Relaxed crystal structures

NaEuAsS4 (Ama2), relaxed in PBE:
{"group": "Ama2", "cell": {"a": 10.033, "b": 10, "c": 6.828}, "sites": [["Na", "4b", 0.25, 0.1845, 0], ["Eu", "4a", 0, 0, 0.449], ["As", "4b", 0.25, 0.2828, 0.4751], ["S", "4b", 0.25, 0.0849, 0.6266], ["S", "4b", 0.25, 0.434, 0.7176], ["S", "8c", 0.0673, 0.282, 0.2922]]}

NaLiMnS2 (P3m1), relaxed in PBE:
{"group": "P3m1", "cell": {"a": 4.007, "c": 6.821}, "sites": [["Na", "1a", 0, 0, 0], ["S", "1b", "1/3", "2/3", 0.2475], ["S", "1c", "2/3", "1/3", 0.7057], ["Mn", "1b", "1/3", "2/3", 0.5944], ["Li", "1c", "2/3", "1/3", 0.33]]}

NaEu3GdS5 (Cm), relaxed in PBE:
{"group": "Im", "cell": {"a": 9.157, "b": 5.783, "c": 9.226, "beta": 89.99}, "sites": [["Na", "2a", 0, 0, 0], ["Gd", "2a", 0.2035, 0, 0.3988], ["Eu", "2a", 0.3981, 0, 0.7981], ["Eu", "2a", 0.6026, 0, 0.2026], ["Eu", "2a", 0.795, 0, 0.6005], ["S", "2a", 0.4918, 0, 0.4964], ["S", "2a", 0.6968, 0, 0.8987], ["S", "2a", 0.906, 0, 0.3081], ["S", "2a", 0.1046, 0, 0.6853], ["S", "2a", 0.3011, 0, 0.1089]]}

NaGd5S8 (I-4), relaxed in PBE:
{"group": "I-4", "cell": {"a": 8.431, "c": 8.412}, "sites": [["Na", "2a", 0, 0, 0], ["Gd", "2d", 0, 0.5, 0.75], ["Gd", "8g", 0.3687, 0.7536, 0.8716], ["S", "8g", 0.072, 0.8166, 0.6871], ["S", "8g", 0.9262, 0.3261, 0.0524]]}

NaGd2AsS2 (P-3m1), relaxed in PBE:
{"group": "P-3m1", "cell": {"a": 4.09, "c": 10.076}, "sites": [["Na", "1a", 0, 0, 0], ["S", "2d", "1/3", "2/3", 0.1795], ["Gd", "2d", "2/3", "1/3", 0.3255], ["As", "1b", 0, 0, 0.5]]}

NaGd2CuS4 (R3m), relaxed in PBE:
{"group": "R3m", "cell": {"a": 3.997, "c": 38.565}, "sites": [["Na", "3a", 0, 0, 0], ["Cu", "3a", 0, 0, 0.1823], ["Gd", "3a", 0, 0, 0.4188], ["Gd", "3a", 0, 0, 0.5774], ["S", "3a", 0, 0, 0.7111], ["S", "3a", 0, 0, 0.1234], ["S", "3a", 0, 0, 0.8685], ["S", "3a", 0, 0, 0.283]]}

Na3Gd3Se2S4 (P-3m1), relaxed in PBE:
{"group": "P-3m1", "cell": {"a": 4.086, "c": 20.355}, "sites": [["Na", "1a", 0, 0, 0], ["Se", "2d", "1/3", "2/3", 0.0934], ["Gd", "2d", "2/3", "1/3", 0.1755], ["S", "2c", 0, 0, 0.2486], ["Na", "2d", "1/3", "2/3", 0.3375], ["S", "2d", "2/3", "1/3", 0.4263], ["Gd", "1b", 0, 0, 0.5]]}

NaGd2BS5 (I4/mcm), relaxed in PBE:
{"group": "I4/mcm", "cell": {"a": 7.708, "c": 12.159}, "sites": [["Na", "4a", 0, 0, 0.25], ["B", "4b", 0, 0.5, 0.25], ["S", "4c", 0, 0, 0], ["Gd", "8h", 0.1653, 0.6653, 0], ["S", "16l", 0.134, 0.634, 0.6461]]}

NaGd2CrS5 (Cmcm), relaxed in PBE:
{"group": "Cmcm", "cell": {"a": 3.841, "b": 11.906, "c": 17.511}, "sites": [["Cr", "4a", 0, 0, 0], ["Gd", "8f", 0, 0.266, 0.1092], ["Na", "4c", 0, 0.5195, 0.25], ["S", "4c", 0, 0.1953, 0.25], ["S", "8f", 0, 0.3768, 0.5371], ["S", "8f", 0, 0.0777, 0.6276]]}

NaGd2ScS5 (Cmcm), relaxed in PBE:
{"group": "Cmcm", "cell": {"a": 3.902, "b": 12.641, "c": 17.194}, "sites": [["Sc", "4a", 0, 0, 0], ["Gd", "8f", 0, 0.2702, 0.1122], ["Na", "4c", 0, 0.5243, 0.25], ["S", "4c", 0, 0.184, 0.25], ["S", "8f", 0, 0.3682, 0.5418], ["S", "8f", 0, 0.0855, 0.6342]]}

NaGd2CuS4 (Cmcm), relaxed in PBE:
{"group": "Cmcm", "cell": {"a": 3.951, "b": 13.217, "c": 13.767}, "sites": [["Na", "4c", 0, 0.8893, 0.25], ["Cu", "4c", 0, 0.1588, 0.25], ["Gd", "8f", 0, 0.6345, 0.0647], ["S", "8f", 0, 0.2679, 0.1165], ["S", "4c", 0, 0.559, 0.25], ["S", "4a", 0, 0, 0]]}

Na3Gd3Mg2S8 (C2/m), relaxed in PBE:
{"group": "C2/m", "cell": {"a": 13.695, "b": 7.889, "c": 7.862, "beta": 124.95}, "sites": [["Mg", "2a", 0, 0, 0], ["Mg", "2c", 0, 0, 0.5], ["Gd", "2b", 0, 0.5, 0], ["Gd", "4e", 0.25, 0.25, 0], ["Na", "2d", 0, 0.5, 0.5], ["Na", "4f", 0.25, 0.25, 0.5], ["S", "4i", 0.2383, 0, 0.2277], ["S", "4i", 0.7503, 0, 0.2451], ["S", "8j", 0.9964, 0.2378, 0.2407]]}

Na2Gd2MgS5 (Cmcm), relaxed in PBE:
{"group": "Cmcm", "cell": {"a": 4.038, "b": 13.43, "c": 18.02}, "sites": [["Na", "4a", 0, 0, 0], ["Gd", "8f", 0, 0.2723, 0.0931], ["Na", "4c", 0, 0.5178, 0.25], ["Mg", "4c", 0, 0.7923, 0.25], ["S", "4c", 0, 0.1894, 0.25], ["S", "8f", 0, 0.3524, 0.5464], ["S", "8f", 0, 0.1016, 0.6429]]}

Na3Gd3Mg2S8 (C2), relaxed in PBE:
{"group": "C2", "cell": {"a": 13.667, "b": 7.922, "c": 6.816, "beta": 109.13}, "sites": [["Mg", "2a", 0, 0, 0], ["Gd", "2a", 0, 0.5041, 0], ["Gd", "4c", 0.2521, 0.2518, 0.0135], ["Mg", "2b", 0, 0.2381, 0.5], ["Na", "2b", 0, 0.7576, 0.5], ["Na", "4c", 0.2483, 0.0014, 0.5029], ["S", "4c", 0.8789, 0.0143, 0.2369], ["S", "4c", 0.1145, 0.246, 0.2466], ["S", "4c", 0.1217, 0.7574, 0.2222], ["S", "4c", 0.8749, 0.4902, 0.2452]]}
